Relaxed point defects in BaSr4Ti5O15 (P4/mmm)

Each is one defect in a periodic cell, named by the atoms that it adds and removes. Nearby atoms may have rearranged, and its site needn't be the most stable one. Unless it was free, the lattice is the bulk crystal's, which may come from another functional.

One O vacancy (Ba5O74Sr20Ti25, charge +2), loosely relaxed in r2SCAN:
124
Lattice="7.8496 -3.9248 0 3.9248 7.8496 0 3.9248 0 19.6243" pbc="T T T"
O 5.924 -1.956 0.018
Ba 7.835 0.018 -0.001
O 9.818 1.923 0.032
O 1.961 1.962 0.039
O 5.847 1.956 0.03
Ba 7.851 3.923 -0.001
O 5.88 5.923 0.03
Ti 1.962 1.96 1.842
Ti 5.887 -1.971 2.036
Ti 5.886 1.968 2.028
O 7.841 1.961 2.031
Ti 9.806 1.958 2.032
O 5.877 3.927 2.032
O 9.816 3.922 2.031
Ti 5.893 5.886 2.031
O 7.852 5.889 2.029
O 5.884 -0.001 2.066
O 3.921 5.888 2.071
O 7.901 -1.96 2.215
O 9.811 -0.054 2.214
O 1.956 0.052 2.211
O 3.866 1.959 2.216
O 5.812 -1.992 3.971
Sr 3.98 -0.071 3.969
Sr 7.79 0.068 3.967
O 5.954 1.995 3.975
O 9.771 2.034 3.976
Sr 7.848 3.922 3.972
Sr 11.707 3.865 3.97
Sr 3.991 3.981 3.966
O 5.918 5.821 3.974
O 7.903 -1.956 5.73
O 9.805 -0.048 5.738
O 1.958 0.058 5.737
O 3.864 1.968 5.725
Ti 5.899 -1.974 5.912
O 5.88 0.005 5.898
Ti 9.81 1.947 5.911
Ti 5.883 1.96 5.905
O 11.768 1.967 5.895
Ti 5.893 5.887 5.911
O 7.837 1.964 5.971
O 5.871 3.934 5.97
O 9.817 3.925 5.967
O 7.853 5.896 5.969
Ti 9.814 -1.965 6.079
O 5.986 -1.934 7.845
O 5.778 1.935 7.846
O 9.835 1.866 7.847
O 5.856 5.988 7.847
O 9.814 -1.965 7.857
Sr 3.965 -0.047 7.898
Sr 7.812 0.032 7.896
Sr 7.851 3.923 7.86
Sr 11.736 3.88 7.899
Sr 3.958 3.967 7.897
Ti 5.902 -1.97 9.813
O 7.858 -1.974 9.826
O 1.971 0.008 9.831
O 5.887 -0.001 9.819
O 9.801 -0.014 9.828
Ti 9.803 1.946 9.814
O 3.913 1.969 9.83
Ti 5.872 1.964 9.793
O 7.834 1.96 9.754
O 11.772 1.961 9.821
O 5.885 3.934 9.758
O 9.81 3.91 9.76
Ti 5.894 5.897 9.814
O 7.861 5.886 9.759
Ti 9.811 -1.968 9.916
O 5.899 1.985 11.743
Sr 7.856 3.929 11.743
O 9.81 -1.963 11.775
Sr 3.932 -0.016 11.769
Sr 7.846 0.001 11.767
Sr 11.776 0.015 11.768
O 9.785 1.968 11.752
Sr 11.767 3.912 11.776
O 5.913 5.875 11.753
O 9.802 5.861 11.751
O 7.851 -1.963 13.708
Ti 9.815 -1.965 13.735
O 5.89 0 13.679
O 9.814 -0.001 13.714
O 3.927 1.959 13.699
Ti 5.884 1.967 13.651
O 7.846 1.961 13.708
Ti 9.806 1.964 13.705
O 11.774 1.961 13.688
O 5.888 3.923 13.706
O 9.815 3.923 13.714
O 13.738 3.92 13.707
Ti 5.891 5.886 13.705
O 7.853 5.884 13.721
Ti 9.819 5.885 13.705
Sr 3.919 -0.017 15.636
Sr 7.858 -0.009 15.637
Sr 11.767 0.014 15.635
O 5.886 1.954 15.636
Sr 7.86 3.934 15.633
O 9.817 -1.97 15.656
O 9.815 1.967 15.664
O 13.726 1.958 15.664
Sr 11.773 3.919 15.659
O 9.82 5.896 15.663
Ti 5.886 1.961 17.479
O 7.858 -1.961 17.59
Ti 9.819 -1.971 17.599
O 11.781 -1.966 17.575
O 5.889 0.006 17.579
O 9.812 -0.003 17.58
O 7.843 1.963 17.578
Ti 9.802 1.964 17.584
O 11.768 1.956 17.596
Ti 13.731 1.953 17.586
O 5.884 3.916 17.576
O 9.81 3.93 17.59
O 13.742 3.917 17.589
O 7.85 5.886 17.582
Ti 9.818 5.892 17.585
Ba 7.861 -0.019 19.621
Ba 7.866 3.939 19.62
Ba 15.681 3.908 19.622

One Ba vacancy (Ba4O75Sr20Ti25, charge -2), loosely relaxed in r2SCAN:
124
Lattice="7.8496 -3.9248 0 3.9248 7.8496 0 3.9248 0 19.6243" pbc="T T T"
Ba 7.846 -0.033 0
O 5.906 5.873 0.008
Ti 5.85 5.94 1.942
Ti 5.905 -1.997 1.988
O 5.885 -0.011 2.04
O 9.817 -0.009 2.037
Ti 1.913 1.942 1.977
O 3.928 1.958 2.04
Ti 5.883 1.971 2.014
O 7.857 1.95 2.043
Ti 9.852 1.997 1.969
O 5.893 3.918 2.044
O 7.854 5.881 2.039
O 7.851 -1.938 2.1
O 1.998 -0.005 2.099
O 9.784 3.916 2.096
O 3.928 5.849 2.101
Sr 3.93 -0.008 3.928
Sr 7.858 0.014 3.931
Sr 3.914 3.916 3.927
Sr 7.834 3.938 3.925
Sr 11.775 3.926 3.91
O 5.876 -1.958 3.973
O 9.808 1.948 3.976
O 1.975 1.97 3.975
O 5.89 1.956 3.972
O 5.9 5.877 3.981
Ti 5.888 -1.963 5.899
O 7.852 -1.966 5.911
Ti 9.811 -1.964 5.895
O 1.963 -0.003 5.92
O 5.89 -0.003 5.924
O 9.813 -0.002 5.93
O 3.929 1.957 5.927
Ti 5.886 1.962 5.909
O 7.85 1.961 5.924
Ti 9.812 1.964 5.889
O 11.776 1.96 5.921
O 5.887 3.918 5.925
O 9.813 3.923 5.915
Ti 5.885 5.887 5.879
O 7.855 5.883 5.934
Sr 3.921 -0.003 7.85
Sr 3.925 3.927 7.847
Sr 7.849 3.927 7.849
Sr 11.78 3.922 7.845
O 5.9 -1.968 7.867
O 9.808 -1.965 7.865
Sr 7.855 -0.002 7.851
O 5.893 1.958 7.864
O 9.814 1.969 7.87
O 5.886 5.885 7.871
Ti 5.891 -1.963 9.809
O 7.853 -1.963 9.816
Ti 9.816 -1.963 9.813
O 1.966 0 9.809
O 5.891 -0.003 9.806
O 9.816 0.002 9.806
O 3.929 1.961 9.802
Ti 5.891 1.96 9.814
O 7.853 1.961 9.81
Ti 9.816 1.964 9.804
O 11.777 1.962 9.815
O 5.89 3.921 9.811
O 9.816 3.926 9.814
Ti 5.89 5.887 9.804
O 7.856 5.885 9.804
O 9.822 -1.961 11.747
O 5.888 1.953 11.749
Sr 3.926 0 11.771
Sr 7.855 -0.003 11.767
Sr 11.781 -0.001 11.768
O 9.813 1.963 11.756
Sr 7.849 3.925 11.766
Sr 11.784 3.924 11.767
O 5.898 5.888 11.75
O 9.809 5.889 11.756
O 7.852 -1.961 13.686
Ti 9.819 -1.963 13.734
O 5.893 -0.003 13.706
O 9.82 0.004 13.693
O 3.93 1.961 13.699
Ti 5.891 1.96 13.729
O 7.856 1.961 13.695
Ti 9.817 1.962 13.711
O 11.777 1.964 13.691
O 5.893 3.923 13.687
O 9.816 3.925 13.696
O 13.743 3.925 13.696
Ti 5.893 5.888 13.724
O 7.855 5.887 13.705
Ti 9.816 5.887 13.718
O 9.805 -1.955 15.637
O 5.901 1.974 15.641
O 9.82 1.968 15.649
O 13.734 1.954 15.638
Sr 3.925 -0.004 15.705
Sr 7.867 -0.013 15.689
Sr 11.787 0.007 15.691
Sr 7.84 3.909 15.687
Sr 11.771 3.929 15.688
O 9.83 5.879 15.65
O 11.779 -1.928 17.515
O 5.923 0.006 17.521
O 13.708 3.926 17.516
O 7.857 5.86 17.517
O 7.854 -1.959 17.58
O 9.814 0.003 17.573
O 7.856 1.97 17.575
Ti 9.811 1.951 17.607
O 11.784 1.963 17.575
Ti 13.781 1.978 17.645
O 5.89 3.931 17.578
O 9.822 3.933 17.58
Ti 9.79 5.918 17.621
Ti 9.845 -2.019 17.664
Ti 5.842 1.923 17.651
O 9.8 -1.952 19.612
Ba 7.82 0.001 19.619
O 13.728 1.945 19.619
O 5.902 1.977 19.619
O 9.815 1.961 19.622
Ba 11.806 3.92 19.621
Ba 7.853 3.954 19.616

One Sr vacancy (Ba5O75Sr19Ti25, charge -2), loosely relaxed in r2SCAN:
124
Lattice="7.8496 -3.9248 0 3.9248 7.8496 0 3.9248 0 19.6243" pbc="T T T"
Ba 3.921 -0.008 0.005
Ba 7.845 -0.004 0.006
Ba 3.929 3.932 0.011
Ba 7.837 3.931 0.002
Ba 3.928 7.847 0.011
O 7.847 -1.964 2.045
O 1.96 -0.005 2.05
O 5.888 0.001 2.034
O 9.808 -0.004 2.04
O 3.921 1.957 2.033
Ti 5.884 1.966 2.034
O 7.846 1.962 2.034
O 5.882 3.921 2.04
O 9.809 3.925 2.044
O 3.919 5.888 2.049
Ti 5.883 5.889 2.049
O 7.846 5.886 2.037
Ti 5.886 -1.958 2.065
Ti 1.959 1.963 2.063
Ti 9.81 1.966 2.058
O 5.883 1.958 3.95
O 5.879 -1.955 3.955
Sr 3.939 -0.005 4.01
Sr 7.854 0.016 4.015
O 1.968 1.961 3.955
O 9.797 1.959 3.957
Sr 3.918 3.917 4.008
Sr 7.834 3.936 4.008
Sr 11.772 3.929 4.034
O 5.887 5.879 3.957
O 7.844 -1.913 5.85
O 11.775 1.904 5.849
O 2.019 0 5.854
O 5.866 -0.002 5.906
O 9.809 -0.004 5.889
O 7.842 1.945 5.904
O 3.922 1.969 5.903
Ti 5.889 1.968 5.923
O 5.896 3.915 5.902
O 9.749 3.921 5.856
O 7.847 5.881 5.889
Ti 5.912 -1.99 5.968
Ti 9.778 -1.973 5.969
Ti 9.856 1.988 5.963
Ti 5.875 5.93 5.957
O 5.816 -1.905 7.863
O 9.865 -1.892 7.865
Sr 3.909 0 7.871
Sr 7.853 -0.017 7.871
O 9.75 1.898 7.863
O 5.881 1.962 7.859
Sr 3.933 3.941 7.866
Sr 7.869 3.92 7.871
O 5.949 5.827 7.862
Ti 9.782 -1.997 9.787
O 5.868 0.006 9.815
O 9.806 0.01 9.832
Ti 5.891 1.949 9.807
O 3.922 1.988 9.816
O 7.837 1.956 9.816
Ti 9.858 1.969 9.779
O 5.894 3.929 9.822
Ti 9.841 5.837 9.781
Ti 5.884 5.905 9.772
O 7.843 5.897 9.836
O 7.842 -1.902 9.873
O 2.015 0.009 9.868
O 11.772 1.916 9.876
O 9.751 3.927 9.868
Sr 3.94 -0.01 11.722
Sr 7.864 0.011 11.724
Sr 11.768 -0.021 11.724
Sr 7.843 3.923 11.72
Sr 11.78 3.914 11.703
O 9.818 -1.956 11.768
O 5.885 1.962 11.771
O 9.798 1.963 11.77
O 5.887 5.881 11.77
O 9.803 5.899 11.766
O 7.851 -1.961 13.704
Ti 9.816 -1.965 13.69
O 5.892 0.001 13.72
O 9.812 0.002 13.717
O 3.927 1.959 13.722
Ti 5.89 1.961 13.701
O 7.848 1.968 13.721
Ti 9.814 1.963 13.682
O 11.771 1.965 13.707
O 5.884 3.925 13.715
O 9.815 3.928 13.707
O 13.736 3.925 13.704
Ti 5.888 5.885 13.683
O 7.85 5.889 13.717
Ti 9.817 5.885 13.683
Sr 3.923 -0.003 15.638
Sr 7.853 -0.002 15.637
Sr 11.774 -0.001 15.636
Sr 7.848 3.927 15.632
Sr 11.778 3.922 15.633
O 9.806 -1.966 15.652
O 5.887 1.963 15.657
O 9.813 1.969 15.656
O 13.732 1.964 15.655
O 9.817 5.883 15.656
O 7.848 -1.963 17.566
Ti 9.81 -1.964 17.601
O 11.772 -1.963 17.563
O 5.886 -0.002 17.565
O 9.811 0.001 17.563
Ti 5.884 1.959 17.601
O 7.849 1.964 17.567
Ti 9.81 1.962 17.588
O 11.774 1.96 17.57
Ti 13.734 1.962 17.593
O 5.887 3.924 17.568
O 9.807 3.924 17.566
O 13.736 3.924 17.568
O 7.849 5.885 17.564
Ti 9.811 5.885 17.592
O 9.812 -1.966 19.599
O 5.886 1.962 19.601
O 9.808 1.959 19.608
O 13.733 1.964 19.606
O 9.807 5.89 19.611

One Ti vacancy (Ba5O75Sr20Ti24, charge -4), relaxed in r2SCAN:
124
Lattice="7.8496 -3.9248 0 3.9248 7.8496 0 3.9248 0 19.6243" pbc="T T T"
Ba 7.849 3.924 0.024
Ba 7.927 -0.069 0.098
Ba 0.073 0.072 0.096
Ba 3.845 0.068 0.097
Ba 3.849 3.851 0.097
Ti 5.907 -1.962 2.032
Ti 9.812 1.942 2.033
Ti 5.867 1.964 2.034
O 7.886 1.99 2.044
O 5.909 3.888 2.046
O 9.787 3.963 2.044
Ti 5.885 5.91 2.033
O 7.811 5.862 2.044
O 7.695 -1.958 2.082
O 1.959 -0.152 2.08
O 5.886 0 2.052
O 9.812 0.154 2.085
O 4.078 1.96 2.081
O 3.924 5.888 2.052
Sr 7.951 -0.105 3.833
Sr 3.816 0.107 3.832
Sr 3.815 3.819 3.834
Sr 11.876 4.031 3.833
Sr 7.846 3.927 3.928
O 5.819 -1.955 4.014
O 5.953 1.952 4.014
O 9.819 2.033 4.014
O 5.877 5.825 4.014
O 1.959 1.958 4.119
Ti 5.868 -1.951 5.894
Ti 9.805 -1.962 5.885
Ti 5.895 1.952 5.893
Ti 9.818 1.975 5.893
Ti 5.871 5.877 5.894
O 7.824 -1.96 5.979
O 1.955 -0.024 5.982
O 5.884 -0.001 5.983
O 9.812 0.021 5.973
O 3.945 1.957 5.978
O 7.862 1.969 5.99
O 11.772 1.96 5.983
O 5.892 3.91 5.983
O 9.801 3.938 5.989
O 7.833 5.878 5.989
Sr 3.917 -0.002 7.832
Sr 7.852 0.002 7.831
Sr 3.924 3.921 7.831
Sr 7.847 3.925 7.841
Sr 11.768 3.929 7.833
O 5.874 -1.952 7.905
O 9.809 -1.96 7.932
O 5.897 1.953 7.904
O 9.824 1.971 7.904
O 5.875 5.873 7.904
Ti 5.886 -1.961 9.805
O 7.843 -1.963 9.845
Ti 9.811 -1.962 9.807
O 5.887 -0.001 9.844
O 9.813 0.003 9.843
O 3.927 1.96 9.847
Ti 5.886 1.961 9.804
O 7.853 1.962 9.837
Ti 9.813 1.962 9.805
O 11.776 1.962 9.845
O 5.886 3.921 9.84
O 9.811 3.926 9.836
O 13.735 3.922 9.842
Ti 5.885 5.887 9.805
O 7.845 5.887 9.834
O 9.805 -1.957 11.771
Sr 3.924 -0.003 11.757
Sr 7.853 -0.001 11.756
Sr 11.774 0.003 11.756
O 5.894 1.961 11.759
O 9.818 1.962 11.765
Sr 7.853 3.927 11.756
Sr 11.774 3.925 11.758
O 5.896 5.889 11.765
O 9.799 5.879 11.765
O 7.844 -1.962 13.684
Ti 9.815 -1.962 13.712
O 5.887 -0.008 13.688
O 9.816 0 13.696
O 3.921 1.963 13.687
Ti 5.892 1.963 13.703
O 7.86 1.96 13.689
Ti 9.817 1.964 13.714
O 11.783 1.961 13.683
O 5.892 3.931 13.688
O 9.815 3.918 13.686
O 13.74 3.93 13.686
Ti 5.891 5.888 13.714
O 7.851 5.886 13.7
Ti 9.816 5.887 13.714
O 9.776 -1.963 15.629
O 5.889 1.961 15.577
O 9.851 1.961 15.628
O 13.736 1.997 15.629
O 9.812 5.849 15.629
Sr 3.917 -0.001 15.67
Sr 7.85 -0.01 15.67
Sr 11.775 0.007 15.67
Sr 7.86 3.923 15.67
Sr 11.775 3.923 15.676
O 11.75 -1.957 17.49
O 5.88 -0.026 17.489
O 9.812 -0.002 17.541
O 7.875 1.954 17.489
O 5.895 3.947 17.49
O 7.85 5.886 17.538
O 7.838 -1.964 17.552
Ti 9.806 -1.954 17.63
Ti 9.817 1.948 17.631
Ti 5.887 1.96 17.587
O 11.787 1.96 17.553
Ti 13.747 1.964 17.632
O 9.812 3.911 17.552
O 13.738 3.935 17.553
Ti 9.8 5.88 17.632
O 5.887 1.961 19.371
O 9.791 -1.941 19.571
O 9.832 1.939 19.571
O 13.759 1.984 19.571
O 9.789 5.862 19.57

One Ti vacancy (Ba5O75Sr20Ti24, charge -3, atomic moments summing to 0.9 μB), loosely relaxed in r2SCAN:
124
Lattice="7.8496 -3.9248 0 3.9248 7.8496 0 3.9248 0 19.6243" pbc="T T T"
Ba 7.936 -0.068 0.071
Ba 0.073 0.068 0.06
Ba 3.834 0.06 0.069
Ba 3.849 3.853 0.06
Ti 5.942 -1.943 2.029
Ti 5.824 1.936 2.028
O 7.894 1.939 2.044
Ti 9.759 2.01 2.033
O 5.907 3.878 2.038
O 9.787 3.967 2.039
Ti 5.933 5.834 2.034
O 7.799 5.906 2.045
O 7.716 -1.92 2.085
O 1.808 -0.195 2.085
O 5.884 -0.002 2.053
O 9.959 0.19 2.083
O 4.051 1.917 2.082
O 3.922 5.885 2.058
Sr 7.947 -0.083 3.88
Sr 3.814 0.083 3.879
Sr 3.828 3.815 3.895
Sr 11.86 4.033 3.895
O 5.823 -1.964 4.003
O 5.943 1.961 4.002
O 9.797 2.058 4.006
Sr 7.843 3.924 3.994
O 5.897 5.787 4.007
O 1.96 1.962 4.116
Ti 9.802 -1.96 5.886
Ti 5.867 -1.95 5.904
Ti 5.89 1.952 5.904
Ti 9.816 1.977 5.903
Ti 5.867 5.876 5.904
O 7.825 -1.959 5.971
O 1.953 -0.026 5.96
O 5.883 -0.001 5.955
O 9.814 0.024 5.964
O 3.943 1.957 5.973
O 7.86 1.967 5.973
O 11.771 1.961 5.956
O 5.889 3.905 5.985
O 9.803 3.942 5.983
O 7.833 5.879 5.975
Sr 3.915 0.001 7.845
Sr 7.852 0.003 7.845
Sr 3.922 3.921 7.847
Sr 11.768 3.933 7.848
O 9.809 -1.965 7.928
O 5.874 -1.945 7.896
O 5.901 1.942 7.895
O 9.827 1.977 7.894
Sr 7.846 3.927 7.858
O 5.871 5.878 7.894
Ti 5.887 -1.957 9.808
O 7.843 -1.961 9.842
Ti 9.812 -1.959 9.806
O 5.889 -0.001 9.843
O 9.815 0.005 9.833
O 3.93 1.961 9.84
Ti 5.887 1.963 9.807
O 7.856 1.963 9.829
Ti 9.814 1.966 9.809
O 11.777 1.963 9.841
O 5.887 3.922 9.827
O 9.813 3.928 9.829
O 13.736 3.922 9.841
Ti 5.886 5.891 9.809
O 7.846 5.888 9.823
O 9.806 -1.953 11.771
Sr 3.926 0.001 11.759
Sr 7.856 0.001 11.758
Sr 11.776 0.004 11.758
O 5.898 1.964 11.755
O 9.818 1.962 11.763
Sr 7.855 3.929 11.758
Sr 11.777 3.927 11.76
O 5.901 5.885 11.764
O 9.793 5.878 11.764
O 7.843 -1.962 13.684
Ti 9.819 -1.959 13.709
O 5.888 -0.008 13.688
O 9.817 0.001 13.698
O 3.921 1.964 13.687
Ti 5.896 1.965 13.704
O 7.862 1.96 13.692
Ti 9.821 1.965 13.713
O 11.784 1.962 13.682
O 5.893 3.932 13.691
O 9.816 3.918 13.688
O 13.741 3.93 13.686
Ti 5.894 5.89 13.712
O 7.851 5.887 13.708
Ti 9.82 5.889 13.711
O 9.773 -1.958 15.635
O 5.888 1.961 15.576
O 9.856 1.958 15.635
O 13.733 2 15.636
O 9.814 5.849 15.636
Sr 3.921 0.002 15.66
Sr 7.852 -0.009 15.661
Sr 11.778 0.007 15.661
Sr 7.861 3.922 15.66
Sr 11.778 3.925 15.665
O 11.752 -1.954 17.49
O 5.88 -0.027 17.495
O 7.875 1.953 17.487
O 5.896 3.95 17.495
O 7.85 5.888 17.549
O 7.84 -1.961 17.562
Ti 9.809 -1.955 17.62
O 9.813 -0.001 17.553
Ti 9.816 1.944 17.622
Ti 5.888 1.958 17.581
O 11.785 1.96 17.564
Ti 13.747 1.965 17.62
O 9.813 3.91 17.553
O 13.737 3.938 17.553
Ti 9.801 5.876 17.619
O 5.888 1.961 19.37
O 9.794 -1.941 19.586
O 9.827 1.936 19.585
O 13.749 2.003 19.584
Ba 11.772 3.923 19.608
O 9.796 5.844 19.582

One interstitial O atom (Ba5O76Sr20Ti25, charge -2), relaxed in r2SCAN:
126
Lattice="7.8496 -3.9248 0 3.9248 7.8496 0 3.9248 0 19.6243" pbc="T T T"
O 5.879 -1.984 -0.001
Ba 7.84 -0.018 0
Ba 3.91 3.909 0.007
Ti 5.863 -1.93 2.02
O 1.958 -0.021 2.022
O 5.884 -0.026 2.018
O 9.814 -0.034 2.023
O 7.866 1.934 1.986
Ti 9.788 1.984 2.017
O 3.924 5.855 2.048
Ti 5.87 5.917 2.008
O 7.824 5.852 1.997
O 7.831 -1.995 2.065
O 3.941 1.929 2.061
Ti 1.944 1.98 2.149
Ti 5.875 1.983 2.057
O 5.886 3.902 2.068
O 9.811 3.887 2.079
O 5.755 -1.941 3.934
O 6.01 1.91 3.928
Sr 3.904 0.007 3.997
Sr 7.848 -0.009 3.997
O 1.957 1.946 3.956
O 9.791 1.871 3.961
Sr 3.882 3.932 3.993
Sr 7.84 3.936 3.979
Sr 11.787 3.925 3.988
O 5.893 5.94 3.961
O 7.784 -1.984 5.642
O 3.978 1.97 5.636
O 5.891 3.929 5.845
O 9.792 3.9 5.849
Ti 5.959 -1.985 5.896
Ti 9.77 1.947 5.908
Ti 5.799 1.973 5.919
O 7.86 1.954 5.923
O 11.768 1.951 5.896
Ti 5.912 5.888 5.902
O 7.824 5.872 5.923
O 1.955 0.015 6.012
O 5.879 -0.009 5.958
O 9.806 -0.038 6.018
Ti 9.803 -1.971 6.25
O 5.903 -2.053 7.858
O 8.713 -1.956 7.864
Sr 4.006 -0.218 7.859
Sr 7.743 0.185 7.862
O 3.05 1.927 7.86
O 5.855 2.046 7.854
O 9.802 2.018 7.857
Sr 11.691 3.746 7.861
Sr 7.845 3.908 7.864
Sr 4.003 4.073 7.868
O 5.883 5.818 7.857
Ti 9.807 -1.992 9.48
O 9.8 -3.897 9.698
O 5.877 0.004 9.745
O 9.8 -0.024 9.701
Ti 5.803 1.939 9.838
Ti 9.771 1.914 9.825
O 7.859 1.978 9.775
O 11.764 1.965 9.826
Ti 9.884 5.836 9.818
Ti 5.919 5.861 9.822
O 7.825 5.885 9.785
O 5.885 3.94 9.877
O 9.795 3.915 9.876
O 7.78 -1.975 10.084
O 3.976 1.979 10.083
Sr 3.898 -0.005 11.726
Sr 7.851 -0.039 11.738
Sr 11.732 -0.025 11.745
O 9.77 1.878 11.749
Sr 7.845 3.886 11.745
Sr 11.807 3.899 11.727
O 9.801 -1.964 11.766
O 6.025 1.905 11.778
O 9.661 5.949 11.782
O 5.912 5.977 11.751
Ti 9.803 -1.993 13.596
O 5.874 3.941 13.639
O 9.802 3.927 13.641
O 7.82 -1.95 13.676
O 9.804 0.004 13.732
Ti 5.885 1.924 13.709
Ti 9.806 1.929 13.721
O 3.932 1.974 13.67
O 11.767 1.978 13.666
O 13.722 3.934 13.735
Ti 5.884 5.857 13.707
Ti 9.796 5.854 13.675
O 5.878 0.005 13.756
O 7.863 1.984 13.774
O 7.822 5.895 13.779
Sr 3.906 0.004 15.632
Sr 7.84 -0.019 15.633
Sr 11.76 -0.023 15.638
O 5.862 2.003 15.635
O 9.866 1.982 15.646
Sr 7.834 3.908 15.65
Sr 11.768 3.92 15.626
O 9.823 5.831 15.649
O 9.798 -1.968 15.657
O 13.683 1.931 15.651
Ti 9.792 -1.954 17.544
O 5.882 -0.025 17.521
O 7.855 1.936 17.52
O 7.842 5.869 17.542
O 7.843 -1.981 17.571
O 11.768 -1.984 17.553
O 9.81 -0.014 17.556
O 11.775 1.937 17.589
Ti 5.867 1.972 17.622
Ti 9.796 1.971 17.615
Ti 13.71 1.967 17.594
O 5.891 3.913 17.568
O 9.806 3.905 17.574
O 13.73 3.9 17.554
Ti 9.787 5.892 17.569
O 5.887 1.943 19.545
Ba 11.763 -3.911 19.618
Ba 7.837 0.004 19.615
O 9.798 1.954 19.59
O 13.751 1.958 19.613
Ba 11.762 3.926 19.612
O 9.786 5.879 19.61

One interstitial O atom (Ba5O76Sr20Ti25, charge -1, atomic moments summing to 0.9 μB), relaxed in r2SCAN:
126
Lattice="7.8496 -3.9248 0 3.9248 7.8496 0 3.9248 0 19.6243" pbc="T T T"
O 5.882 -1.981 0
Ba 3.909 3.918 0.004
Ti 5.862 -1.927 2.011
O 1.959 -0.022 2.034
O 5.885 -0.027 2.027
O 9.814 -0.036 2.034
O 7.864 1.932 1.992
Ti 5.871 1.991 2.047
Ti 9.785 1.992 2.01
Ti 5.871 5.921 2.001
O 7.829 5.852 2.002
O 7.837 -1.995 2.067
O 3.938 1.929 2.062
Ti 1.943 1.987 2.127
O 5.886 3.9 2.061
O 9.813 3.889 2.072
O 3.925 5.856 2.058
O 5.768 -1.955 3.942
O 5.998 1.923 3.933
Sr 3.915 -0.002 3.976
Sr 7.837 0.008 3.979
O 1.959 1.946 3.967
O 9.781 1.89 3.964
Sr 3.895 3.947 3.977
Sr 7.837 3.939 3.972
Sr 11.775 3.92 3.971
O 5.907 5.921 3.965
O 3.958 1.968 5.648
O 7.807 -1.978 5.655
Ti 5.951 -1.977 5.889
O 5.876 -0.009 5.945
Ti 5.805 1.974 5.913
O 7.848 1.958 5.947
Ti 9.772 1.959 5.904
O 11.769 1.951 5.892
O 5.884 3.925 5.868
O 9.802 3.904 5.869
Ti 5.907 5.886 5.898
O 1.96 0.014 5.977
O 9.804 -0.035 5.984
O 7.837 5.865 5.951
Ti 9.807 -1.966 6.079
O 5.967 -2.022 7.858
O 8.855 -1.958 7.864
Sr 4.001 -0.202 7.86
Sr 7.753 0.168 7.86
O 2.911 1.934 7.861
O 5.793 2.014 7.852
O 9.816 1.995 7.855
Sr 11.707 3.752 7.862
Sr 7.844 3.907 7.861
Sr 3.984 4.07 7.866
O 5.866 5.846 7.858
O 9.803 -3.898 9.736
Ti 9.809 -1.999 9.662
O 9.795 -0.02 9.732
O 5.877 0.004 9.761
Ti 5.815 1.93 9.843
Ti 9.776 1.915 9.825
O 7.845 1.982 9.751
O 11.763 1.967 9.83
Ti 5.917 5.847 9.822
Ti 9.877 5.832 9.82
O 7.835 5.881 9.76
O 5.877 3.936 9.852
O 9.798 3.918 9.853
O 7.8 -1.973 10.072
O 3.955 1.973 10.073
Sr 3.913 -0.025 11.748
O 9.757 1.901 11.745
Sr 11.794 3.883 11.744
O 5.921 5.953 11.747
O 9.8 -1.96 11.751
Sr 7.842 -0.032 11.757
Sr 11.749 -0.022 11.761
O 6.012 1.923 11.772
Sr 7.847 3.882 11.752
O 9.672 5.932 11.776
Ti 9.807 -2 13.621
O 7.823 -1.946 13.67
O 5.875 0.007 13.739
O 9.801 0.005 13.718
Ti 5.888 1.918 13.717
Ti 9.807 1.921 13.724
O 3.925 1.977 13.666
O 11.764 1.98 13.658
O 5.872 3.941 13.652
O 9.8 3.929 13.653
O 13.72 3.938 13.715
Ti 5.889 5.846 13.711
Ti 9.802 5.844 13.682
O 7.857 1.985 13.767
O 7.823 5.901 13.773
O 9.798 -1.971 15.645
Sr 3.91 -0.001 15.637
Sr 7.838 -0.017 15.639
Sr 11.762 -0.022 15.642
O 13.683 1.94 15.649
O 5.859 1.991 15.638
O 9.859 1.973 15.645
Sr 11.768 3.915 15.631
O 9.827 5.842 15.649
Sr 7.836 3.905 15.653
Ti 9.79 -1.949 17.548
O 5.883 -0.026 17.531
O 7.852 1.934 17.525
O 7.844 5.864 17.541
O 7.845 -1.985 17.568
O 11.768 -1.987 17.552
O 9.81 -0.02 17.553
O 11.775 1.934 17.585
Ti 5.865 1.977 17.623
Ti 9.794 1.977 17.614
Ti 13.709 1.973 17.594
O 5.89 3.909 17.564
O 9.807 3.902 17.569
O 13.732 3.899 17.554
Ti 9.786 5.899 17.57
Ba 11.764 -3.913 19.616
Ba 7.834 0.003 19.614
Ba 11.764 -0.011 19.622
O 5.884 1.946 19.564
O 9.796 1.953 19.593
O 13.749 1.957 19.615
Ba 11.762 3.929 19.611
O 9.787 5.879 19.616
